Relaxed structures from a DFT study of these cases:
- the reaction MoO2Cl2 → MoO2Cl* + Cl* at a full inhibitor layer of benzenethiol (bound by PhSH → C6H5* + S* + ½ H2; 2.0 per nm²) on bare Mo(110)
- MoO2Cl2 adsorbed on a full inhibitor layer of benzenethiol (bound by PhSH → C6H5* + S* + ½ H2; 2.0 per nm²), less one molecule per cell, on bare Mo(110)
- MoO2Cl2 adsorbed on a full inhibitor layer of benzenethiol (bound by PhSH → C6H5* + S* + ½ H2; 2.0 per nm²) on bare Mo(110)

They can include metastable forms and reference structures, such as a clean host or a free molecule. Learned potentials proposed many of the starting structures, and made any amorphous part.

A slab (C18Cl2H15Mo89O2S3), relaxed in r2SCAN+rVV10 with the first 44 atoms held:
129
Lattice="12.9631 0 0 -6.1003 11.8623 0 0 0 25" pbc="T T F"
Mo 6.482 0 6
Mo 9.15 0.539 6
Mo 11.819 1.078 6
Mo 1.525 1.618 6
Mo 4.194 2.157 6
Mo 6.863 2.696 6
Mo 9.532 3.235 6
Mo -0.762 3.774 6
Mo 1.906 4.314 6
Mo 4.575 4.853 6
Mo 7.244 5.392 6
Mo -3.05 5.931 6
Mo -0.381 6.47 6
Mo 2.288 7.01 6
Mo 4.957 7.549 6
Mo 7.625 8.088 6
Mo -2.669 8.627 6
Mo 0 9.166 6
Mo 2.669 9.706 6
Mo 5.338 10.245 6
Mo -4.957 10.784 6
Mo -2.288 11.323 6
Mo 0 0 8.223
Mo 2.669 0.539 8.223
Mo 5.338 1.078 8.223
Mo 8.007 1.618 8.223
Mo 10.676 2.157 8.223
Mo 0.381 2.696 8.223
Mo 3.05 3.235 8.223
Mo 5.719 3.774 8.223
Mo 8.388 4.314 8.223
Mo -1.906 4.853 8.223
Mo 0.763 5.392 8.223
Mo 3.431 5.931 8.223
Mo 6.1 6.47 8.223
Mo 8.769 7.01 8.223
Mo -1.525 7.549 8.223
Mo 1.144 8.088 8.223
Mo 3.813 8.627 8.223
Mo 6.482 9.166 8.223
Mo -3.813 9.706 8.223
Mo -1.144 10.245 8.223
Mo 1.525 10.784 8.223
Mo 4.194 11.323 8.223
Mo 6.514 0 10.446
Mo 11.827 1.063 10.42
Mo 1.532 1.627 10.444
Mo 4.209 2.162 10.442
Mo 9.504 3.255 10.428
Mo 1.915 4.316 10.435
Mo 7.225 5.444 10.422
Mo 2.285 6.973 10.44
Mo -2.713 8.61 10.444
Mo -0.045 9.152 10.433
Mo 5.333 10.258 10.447
Mo -4.943 10.773 10.4
Mo 9.154 0.568 10.516
Mo 6.858 2.699 10.458
Mo -0.748 3.788 10.504
Mo 4.565 4.84 10.457
Mo -3.029 5.93 10.468
Mo -0.385 6.484 10.473
Mo 4.954 7.557 10.467
Mo 7.633 8.099 10.466
Mo 2.701 9.716 10.5
Mo -2.276 11.303 10.454
Mo 0.057 0.027 12.497
Mo 5.341 1.066 12.606
Mo 10.729 2.171 12.616
Mo 0.423 2.686 12.629
Mo 3.065 3.156 12.638
Mo 8.354 4.298 12.562
Mo 3.469 5.954 12.602
Mo 6.05 6.477 12.616
Mo 3.737 8.597 12.616
Mo -1.135 10.247 12.573
Mo 1.448 10.732 12.583
Mo 2.689 0.476 12.725
Mo 8.103 1.617 12.743
Mo 5.789 3.813 12.663
Mo -1.895 4.799 12.66
Mo -1.568 7.588 12.682
Mo 1.179 8.102 12.651
Mo 6.465 9.161 12.66
Mo -3.875 9.771 12.7
Mo 0.793 5.339 12.772
Mo 8.824 6.914 12.775
Mo 4.252 11.363 12.859
O 4.819 9.703 13.997
C 7.195 7.747 14.143
C -0.195 7.134 14.226
S 12.198 1.285 14.334
C 4.886 2.73 14.275
S 9.517 3.303 14.368
C 7.726 9.119 14.545
S 2.387 11.787 14.509
C 2.194 5.99 14.635
C 5.371 1.417 14.745
C -0.214 5.754 14.736
C 3.544 3.067 14.778
C 7.726 6.596 14.826
C 2.134 7.461 14.784
C -3.151 7.865 14.782
C 0.835 8.014 14.788
C -3.822 9.158 14.83
C 4.42 0.361 14.866
C 3.007 0.652 14.937
H 3.177 5.582 14.9
C 2.606 2.023 14.966
C 1.049 5.188 15.02
H -1.135 5.293 15.105
H 7.144 5.731 15.132
C 9.105 6.658 15.085
H -2.107 7.871 15.09
H 6.349 1.309 15.196
H 7.102 9.756 15.176
H -1.342 11.254 15.237
H 3.395 3.989 15.32
H 2.947 7.912 15.343
H 0.604 8.945 15.292
H 1.629 2.235 15.386
H -3.77 11.787 15.368
H 1.158 4.237 15.526
H 9.622 5.812 15.52
H -3.455 9.878 15.557
Mo 4.053 10.458 15.729
O 5.006 11.555 16.516
Cl 4.944 8.441 16.598
Cl 2.223 10.075 17.146

A slab (C18Cl2H15Mo89O2S3), relaxed in r2SCAN+rVV10 with the first 44 atoms held:
129
Lattice="12.9631 0 0 -6.1003 11.8623 0 0 0 25" pbc="T T F"
Mo 6.482 0 6
Mo 9.15 0.539 6
Mo 11.819 1.078 6
Mo 1.525 1.618 6
Mo 4.194 2.157 6
Mo 6.863 2.696 6
Mo 9.532 3.235 6
Mo -0.762 3.774 6
Mo 1.906 4.314 6
Mo 4.575 4.853 6
Mo 7.244 5.392 6
Mo -3.05 5.931 6
Mo -0.381 6.47 6
Mo 2.288 7.01 6
Mo 4.957 7.549 6
Mo 7.625 8.088 6
Mo -2.669 8.627 6
Mo 0 9.166 6
Mo 2.669 9.706 6
Mo 5.338 10.245 6
Mo -4.957 10.784 6
Mo -2.288 11.323 6
Mo 0 0 8.223
Mo 2.669 0.539 8.223
Mo 5.338 1.078 8.223
Mo 8.007 1.618 8.223
Mo 10.676 2.157 8.223
Mo 0.381 2.696 8.223
Mo 3.05 3.235 8.223
Mo 5.719 3.774 8.223
Mo 8.388 4.314 8.223
Mo -1.906 4.853 8.223
Mo 0.763 5.392 8.223
Mo 3.431 5.931 8.223
Mo 6.1 6.47 8.223
Mo 8.769 7.01 8.223
Mo -1.525 7.549 8.223
Mo 1.144 8.088 8.223
Mo 3.813 8.627 8.223
Mo 6.482 9.166 8.223
Mo -3.813 9.706 8.223
Mo -1.144 10.245 8.223
Mo 1.525 10.784 8.223
Mo 4.194 11.323 8.223
Mo 11.815 1.042 10.447
Mo 6.848 2.695 10.449
Mo 9.498 3.254 10.424
Mo 1.909 4.307 10.428
Mo 7.211 5.43 10.428
Mo 4.953 7.534 10.443
Mo 7.644 8.112 10.424
Mo -2.69 8.614 10.406
Mo -0.034 9.141 10.446
Mo 5.349 10.259 10.427
Mo -4.932 10.771 10.398
Mo 6.498 0.005 10.45
Mo 9.152 0.557 10.518
Mo 1.524 1.622 10.452
Mo 4.207 2.168 10.455
Mo -0.77 3.76 10.489
Mo 4.553 4.842 10.503
Mo -3.038 5.927 10.469
Mo -0.383 6.467 10.485
Mo 2.259 7.007 10.479
Mo 2.658 9.733 10.45
Mo -2.28 11.304 10.456
Mo 3.853 8.681 12.484
Mo -6.084 11.841 12.545
Mo 5.289 1.097 12.639
Mo 10.701 2.131 12.641
Mo 0.394 2.657 12.64
Mo 2.995 3.178 12.635
Mo 8.345 4.296 12.564
Mo 0.705 5.319 12.642
Mo 6.207 6.53 12.604
Mo -1.474 7.577 12.631
Mo 6.542 9.195 12.619
Mo -1.108 10.224 12.574
Mo 1.439 10.711 12.567
Mo 2.675 0.467 12.704
Mo 8.053 1.623 12.686
Mo -1.929 4.782 12.699
Mo 3.314 5.903 12.701
Mo 8.789 6.981 12.692
Mo -3.796 9.719 12.703
Mo 5.766 3.824 12.759
Mo 1.193 8.07 12.787
Mo 4.258 11.233 13.014
O 2.992 7.624 13.956
C 4.778 2.679 14.272
C -0.276 7.002 14.314
S 8.411 0.023 14.422
S 12.182 1.307 14.38
S 9.564 3.392 14.371
Cl 4.996 5.52 14.479
H -1.584 5.228 14.574
C -0.498 5.587 14.582
C 7.707 9.646 14.749
C 5.222 1.379 14.788
C 3.453 3.096 14.778
C 7.48 7.186 14.834
C -3.247 8.184 14.76
C 6.831 8.49 14.811
Mo 4.788 8.811 14.848
C 4.233 0.37 14.909
C 2.834 0.712 14.925
C 8.892 7.038 14.929
C -3.81 9.509 14.868
C 2.479 2.099 14.952
H -2.205 8.083 15.049
O 4.656 10.514 15.103
H 7.29 10.588 15.091
H 6.206 1.238 15.217
H 3.282 4.061 15.238
H 6.929 6.359 15.249
H 0.513 8.815 15.245
H 2.114 0.025 15.345
H 9.303 6.121 15.331
C 0.497 7.726 15.271
H -1.565 11.253 15.279
H 1.513 2.359 15.367
H -3.272 10.203 15.497
C 0.231 4.951 15.624
H 0.015 3.909 15.843
C 1.177 7.069 16.291
C 1.099 5.681 16.423
Cl 4.46 7.653 16.879
H 1.77 7.638 16.994
H 1.651 5.184 17.212

A slab (C12Cl2H10Mo89O2S2), relaxed in r2SCAN+rVV10 with the first 44 atoms held:
117
Lattice="12.9631 0 0 -6.1003 11.8623 0 0 0 22.5" pbc="T T F"
Mo 6.482 0 6
Mo 9.15 0.539 6
Mo 11.819 1.078 6
Mo 1.525 1.618 6
Mo 4.194 2.157 6
Mo 6.863 2.696 6
Mo 9.532 3.235 6
Mo -0.762 3.774 6
Mo 1.906 4.314 6
Mo 4.575 4.853 6
Mo 7.244 5.392 6
Mo -3.05 5.931 6
Mo -0.381 6.47 6
Mo 2.288 7.01 6
Mo 4.957 7.549 6
Mo 7.625 8.088 6
Mo -2.669 8.627 6
Mo 0 9.166 6
Mo 2.669 9.706 6
Mo 5.338 10.245 6
Mo -4.957 10.784 6
Mo -2.288 11.323 6
Mo 0 0 8.223
Mo 2.669 0.539 8.223
Mo 5.338 1.078 8.223
Mo 8.007 1.618 8.223
Mo 10.676 2.157 8.223
Mo 0.381 2.696 8.223
Mo 3.05 3.235 8.223
Mo 5.719 3.774 8.223
Mo 8.388 4.314 8.223
Mo -1.906 4.853 8.223
Mo 0.763 5.392 8.223
Mo 3.431 5.931 8.223
Mo 6.1 6.47 8.223
Mo 8.769 7.01 8.223
Mo -1.525 7.549 8.223
Mo 1.144 8.088 8.223
Mo 3.813 8.627 8.223
Mo 6.482 9.166 8.223
Mo -3.813 9.706 8.223
Mo -1.144 10.245 8.223
Mo 1.525 10.784 8.223
Mo 4.194 11.323 8.223
Mo 6.512 0.001 10.436
Mo 4.189 2.165 10.44
Mo 6.841 2.699 10.437
Mo 9.496 3.251 10.424
Mo 4.575 4.83 10.438
Mo -3.035 5.938 10.449
Mo -0.026 9.183 10.414
Mo 5.353 10.248 10.43
Mo -4.938 10.785 10.406
Mo -2.277 11.315 10.445
Mo 9.155 0.55 10.512
Mo 11.82 1.08 10.475
Mo 1.524 1.63 10.466
Mo -0.758 3.77 10.486
Mo 1.894 4.327 10.46
Mo 7.252 5.426 10.47
Mo -0.388 6.48 10.45
Mo 2.278 7.003 10.459
Mo 4.958 7.527 10.489
Mo 7.616 8.09 10.482
Mo -2.703 8.602 10.473
Mo 2.717 9.723 10.495
Mo -1.955 4.785 12.53
Mo 1.112 8.12 12.503
Mo -1.127 10.256 12.541
Mo 5.316 1.049 12.596
Mo 8.05 1.63 12.642
Mo 3.044 3.173 12.641
Mo 5.798 3.791 12.627
Mo 8.361 4.26 12.582
Mo 3.431 5.898 12.637
Mo 6.51 9.121 12.635
Mo -6.038 11.829 12.554
Mo 10.648 2.258 12.661
Mo 0.384 2.7 12.66
Mo 6.005 6.521 12.701
Mo -1.536 7.591 12.675
Mo 3.818 8.745 12.677
Mo -3.815 9.799 12.688
Mo 1.504 10.742 12.692
Mo 4.317 11.34 12.722
Mo 2.696 0.48 12.755
Mo 0.732 5.375 12.808
Mo 8.874 6.903 12.762
O 0.033 7.131 13.957
C 7.286 7.746 14.149
O 2.281 8.926 14.058
S 12.052 1.254 14.339
C 4.91 2.754 14.274
S 8.743 0.13 14.395
Mo 2.054 6.925 14.49
C 7.848 9.099 14.546
C 5.376 1.436 14.739
C -3.04 7.769 14.689
C 3.579 3.113 14.78
C 7.807 6.572 14.82
C -3.689 9.094 14.8
C 4.412 0.401 14.894
C 3.005 0.712 14.964
C 2.623 2.095 14.99
Cl 4.414 6.398 15.045
H -1.988 7.749 14.994
H 6.377 1.302 15.132
H 7.201 5.726 15.134
C 9.191 6.578 15.053
H 3.4 4.094 15.194
H 7.254 9.762 15.178
H -1.363 11.287 15.253
H 1.657 2.346 15.411
Cl 0.955 4.915 15.364
H -3.777 11.851 15.401
H 9.697 5.729 15.502
H -3.296 9.781 15.548

A slab (C12Cl2H10Mo89O2S2), relaxed in r2SCAN+rVV10 with the first 44 atoms held:
117
Lattice="12.9631 0 0 -6.1003 11.8623 0 0 0 22.5" pbc="T T F"
Mo 6.482 0 6
Mo 9.15 0.539 6
Mo 11.819 1.078 6
Mo 1.525 1.618 6
Mo 4.194 2.157 6
Mo 6.863 2.696 6
Mo 9.532 3.235 6
Mo -0.762 3.774 6
Mo 1.906 4.314 6
Mo 4.575 4.853 6
Mo 7.244 5.392 6
Mo -3.05 5.931 6
Mo -0.381 6.47 6
Mo 2.288 7.01 6
Mo 4.957 7.549 6
Mo 7.625 8.088 6
Mo -2.669 8.627 6
Mo 0 9.166 6
Mo 2.669 9.706 6
Mo 5.338 10.245 6
Mo -4.957 10.784 6
Mo -2.288 11.323 6
Mo 0 0 8.223
Mo 2.669 0.539 8.223
Mo 5.338 1.078 8.223
Mo 8.007 1.618 8.223
Mo 10.676 2.157 8.223
Mo 0.381 2.696 8.223
Mo 3.05 3.235 8.223
Mo 5.719 3.774 8.223
Mo 8.388 4.314 8.223
Mo -1.906 4.853 8.223
Mo 0.763 5.392 8.223
Mo 3.431 5.931 8.223
Mo 6.1 6.47 8.223
Mo 8.769 7.01 8.223
Mo -1.525 7.549 8.223
Mo 1.144 8.088 8.223
Mo 3.813 8.627 8.223
Mo 6.482 9.166 8.223
Mo -3.813 9.706 8.223
Mo -1.144 10.245 8.223
Mo 1.525 10.784 8.223
Mo 4.194 11.323 8.223
Mo 6.496 0.001 10.439
Mo 4.196 2.174 10.445
Mo 6.846 2.698 10.438
Mo 9.499 3.248 10.431
Mo 1.917 4.323 10.437
Mo 4.574 4.847 10.442
Mo -3.032 5.927 10.44
Mo -0.019 9.173 10.415
Mo 5.343 10.241 10.413
Mo -4.95 10.79 10.405
Mo -2.28 11.319 10.445
Mo 9.159 0.544 10.495
Mo 11.811 1.074 10.473
Mo 1.529 1.632 10.468
Mo -0.766 3.764 10.464
Mo 7.254 5.424 10.461
Mo -0.371 6.488 10.468
Mo 2.275 6.998 10.489
Mo 4.951 7.533 10.48
Mo 7.628 8.097 10.464
Mo -2.692 8.607 10.492
Mo 2.668 9.694 10.484
Mo 5.295 1.069 12.601
Mo 8.065 1.625 12.645
Mo 10.672 2.222 12.64
Mo 0.429 2.683 12.635
Mo 5.822 3.802 12.64
Mo 8.399 4.253 12.576
Mo -1.898 4.781 12.584
Mo 6.074 6.483 12.616
Mo -1.536 7.639 12.579
Mo 3.854 8.67 12.613
Mo 6.522 9.134 12.627
Mo -1.138 10.272 12.572
Mo 1.454 10.764 12.585
Mo 6.874 11.838 12.567
Mo 2.686 0.491 12.748
Mo 3.055 3.223 12.658
Mo 0.772 5.375 12.651
Mo 3.394 5.903 12.681
Mo 8.851 6.89 12.749
Mo -3.838 9.829 12.681
Mo 4.25 11.227 12.702
Mo 1.07 8.165 12.779
C 7.249 7.765 14.142
C 4.957 2.751 14.284
S 8.704 0.037 14.37
S 12.125 1.367 14.35
C 7.832 9.118 14.524
C -3.057 7.786 14.632
C 5.36 1.414 14.746
O 1.035 8.042 14.723
C 3.653 3.17 14.802
Cl -0.711 5.317 14.774
C 7.78 6.602 14.817
Cl 4.068 7.169 14.832
C -3.7 9.113 14.769
C 4.341 0.431 14.897
Mo 1.798 6.327 14.925
H -1.991 7.767 14.905
C 2.951 0.81 14.969
C 2.643 2.214 15.025
C 9.167 6.608 15.034
H 6.355 1.223 15.13
H 7.176 5.757 15.141
H 3.531 4.15 15.238
H 7.25 9.78 15.169
H -1.48 11.301 15.254
H 2.238 0.112 15.397
H 1.704 2.531 15.467
H 9.67 5.761 15.485
H -3.31 9.785 15.533
O 1.921 5.173 16.179

A slab (C12Cl2H10Mo89O2S2), relaxed in r2SCAN+rVV10 with the first 44 atoms held:
117
Lattice="12.9631 0 0 -6.1003 11.8623 0 0 0 22.5" pbc="T T F"
Mo 6.482 0 6
Mo 9.15 0.539 6
Mo 11.819 1.078 6
Mo 1.525 1.618 6
Mo 4.194 2.157 6
Mo 6.863 2.696 6
Mo 9.532 3.235 6
Mo -0.762 3.774 6
Mo 1.906 4.314 6
Mo 4.575 4.853 6
Mo 7.244 5.392 6
Mo -3.05 5.931 6
Mo -0.381 6.47 6
Mo 2.288 7.01 6
Mo 4.957 7.549 6
Mo 7.625 8.088 6
Mo -2.669 8.627 6
Mo 0 9.166 6
Mo 2.669 9.706 6
Mo 5.338 10.245 6
Mo -4.957 10.784 6
Mo -2.288 11.323 6
Mo 0 0 8.223
Mo 2.669 0.539 8.223
Mo 5.338 1.078 8.223
Mo 8.007 1.618 8.223
Mo 10.676 2.157 8.223
Mo 0.381 2.696 8.223
Mo 3.05 3.235 8.223
Mo 5.719 3.774 8.223
Mo 8.388 4.314 8.223
Mo -1.906 4.853 8.223
Mo 0.763 5.392 8.223
Mo 3.431 5.931 8.223
Mo 6.1 6.47 8.223
Mo 8.769 7.01 8.223
Mo -1.525 7.549 8.223
Mo 1.144 8.088 8.223
Mo 3.813 8.627 8.223
Mo 6.482 9.166 8.223
Mo -3.813 9.706 8.223
Mo -1.144 10.245 8.223
Mo 1.525 10.784 8.223
Mo 4.194 11.323 8.223
Mo 6.487 0.007 10.436
Mo 4.179 2.179 10.442
Mo 6.827 2.7 10.425
Mo -3.031 5.918 10.443
Mo 4.994 7.491 10.431
Mo -0.005 9.196 10.448
Mo 5.367 10.245 10.396
Mo -4.948 10.791 10.42
Mo 9.143 0.542 10.489
Mo 11.811 1.078 10.503
Mo 1.519 1.627 10.473
Mo 9.498 3.221 10.451
Mo -0.785 3.752 10.47
Mo 1.898 4.355 10.47
Mo 4.567 4.844 10.468
Mo 7.267 5.408 10.467
Mo -0.362 6.473 10.458
Mo 2.295 7.029 10.466
Mo 7.625 8.091 10.483
Mo -2.683 8.602 10.473
Mo 2.642 9.723 10.455
Mo -2.277 11.32 10.457
Mo -1.9 4.815 12.537
Mo 3.909 8.673 12.524
Mo -1.12 10.264 12.549
Mo 5.312 1.063 12.607
Mo 7.966 1.624 12.61
Mo 0.413 2.765 12.632
Mo 5.78 3.815 12.631
Mo 8.367 4.258 12.58
Mo 0.71 5.375 12.63
Mo -1.548 7.604 12.601
Mo 6.567 9.127 12.643
Mo 4.284 11.238 12.638
Mo 6.845 11.846 12.61
Mo 10.616 2.152 12.739
Mo 3.059 3.195 12.66
Mo 3.413 5.947 12.703
Mo 6.034 6.514 12.717
Mo 8.874 6.871 12.741
Mo 1.012 8.108 12.707
Mo -3.811 9.818 12.691
Mo 2.687 0.488 12.761
Mo 1.577 10.727 12.764
O 1.762 6.562 13.984
C 7.338 7.726 14.163
C 4.878 2.802 14.291
O 1.333 9.321 14.35
S 9.045 0.429 14.351
S -0.653 1.524 14.378
C -2.973 7.771 14.599
Mo 2.941 8.172 14.592
C 7.897 9.082 14.559
C 5.37 1.489 14.746
C 3.542 3.14 14.81
C 7.891 6.562 14.83
H -1.893 7.759 14.847
C -3.631 9.087 14.778
C 4.422 0.434 14.891
C 3.01 0.732 14.983
C 2.616 2.105 15.043
Cl 4.567 6.24 14.981
C 9.284 6.574 15.007
H 6.366 1.38 15.159
H 3.331 4.126 15.201
H 7.296 5.72 15.174
H 7.306 9.728 15.212
H -1.339 11.327 15.254
H 9.816 5.731 15.439
H -3.758 11.855 15.413
H 1.645 2.342 15.46
H -3.228 9.752 15.54
Cl 4.025 9.451 16.19
